Relaxed surfaces of MgAuSb (F-43m)

Miller indices refer to the conventional cell with roughly a = 6.5 Å. A slab's termination, or an adsorbate's site, needn't be the most stable one. Unless it was free, the lattice is the bulk crystal's, which may come from another functional.

A (110) slab (4 Au, 4 Mg and 4 Sb atoms), relaxed in RPBE:
12
Lattice="4.6701 0 0 0 6.6046 0 0 0 21.3252" pbc="T T F"
Sb 0 3.315 6.97
Au 2.335 1.782 7.305
Mg 0 0.233 7.472
Mg 2.335 3.241 9.545
Au 0 4.786 9.496
Sb 2.335 6.455 9.465
Au 2.335 1.484 11.83
Mg 0 6.543 11.781
Sb 0 3.152 11.86
Mg 2.335 3.535 13.853
Au 0 5.085 14.021
Sb 2.335 0.012 14.355

A (110) slab with H added as an adsorbate (8 Au, 1 H, 8 Mg and 8 Sb atoms), relaxed in RPBE with the first 12 atoms held:
25
Lattice="4.6701 6.6046 0 -4.6701 6.6046 0 0 0 21.3252" pbc="T T F"
Sb 0 3.315 5.72
Sb 0 9.919 5.72
Au -2.335 8.387 6.055
Au 2.335 8.387 6.055
Mg 0 0.233 6.222
Mg 0 6.837 6.222
Au 0 4.786 8.246
Sb -2.335 6.455 8.215
Sb 2.335 6.455 8.215
Au 0 11.391 8.246
Mg -2.335 9.846 8.295
Mg 2.335 9.846 8.295
Sb 0.012 3.14 10.517
Au 2.29 8.077 10.549
Mg -0.006 13.173 10.503
Au -2.31 8.052 10.631
Sb -0.022 9.729 10.612
Mg 0.011 6.345 10.848
Mg -2.304 3.384 12.672
Mg 2.16 3.568 12.657
Au -0.051 11.626 12.704
Sb 2.351 6.686 13.045
Sb -2.384 6.58 13.108
Au -0.165 4.975 13.292
H 0.713 3.709 14.083

A (110) slab with H added as an adsorbate (8 Au, 1 H, 8 Mg and 8 Sb atoms), relaxed in RPBE with the first 12 atoms held:
25
Lattice="4.6701 6.6046 0 -4.6701 6.6046 0 0 0 21.3252" pbc="T T F"
Sb 0 3.315 5.72
Sb 0 9.919 5.72
Au -2.335 8.387 6.055
Au 2.335 8.387 6.055
Mg 0 0.233 6.222
Mg 0 6.837 6.222
Au 0 4.786 8.246
Sb -2.335 6.455 8.215
Sb 2.335 6.455 8.215
Au 0 11.391 8.246
Mg -2.335 9.846 8.295
Mg 2.335 9.846 8.295
Sb 0 3.149 10.506
Mg 0 13.143 10.541
Au -2.323 8.072 10.593
Au 2.323 8.072 10.593
Sb 0 9.723 10.63
Mg 0 6.39 10.796
Mg -2.194 3.424 12.709
Mg 2.194 3.424 12.709
Au 0 11.577 12.741
Sb -2.365 6.613 13.069
Sb 2.365 6.613 13.069
Au 0 4.996 13.192
H 0 3.526 14.054

A (110) slab (8 Au, 8 Mg and 8 Sb atoms), relaxed in RPBE with the first 12 atoms held:
24
Lattice="4.6701 6.6046 0 -4.6701 6.6046 0 0 0 21.3252" pbc="T T F"
Sb 0 3.315 5.72
Sb 0 9.919 5.72
Au -2.335 8.387 6.055
Au 2.335 8.387 6.055
Mg 0 0.233 6.222
Mg 0 6.837 6.222
Au 0 4.786 8.246
Sb -2.335 6.455 8.215
Sb 2.335 6.455 8.215
Au 0 11.391 8.246
Mg -2.335 9.846 8.295
Mg 2.335 9.846 8.295
Mg 0.002 6.541 10.522
Mg 0.003 13.146 10.524
Sb 0.002 3.152 10.609
Au -2.333 8.086 10.59
Au 2.34 8.087 10.585
Sb 0.001 9.747 10.608
Mg -2.333 3.55 12.584
Mg 2.324 3.563 12.577
Au -0.009 5.113 12.779
Au -0.007 11.682 12.762
Sb -2.354 6.611 13.117
Sb 2.34 6.615 13.11
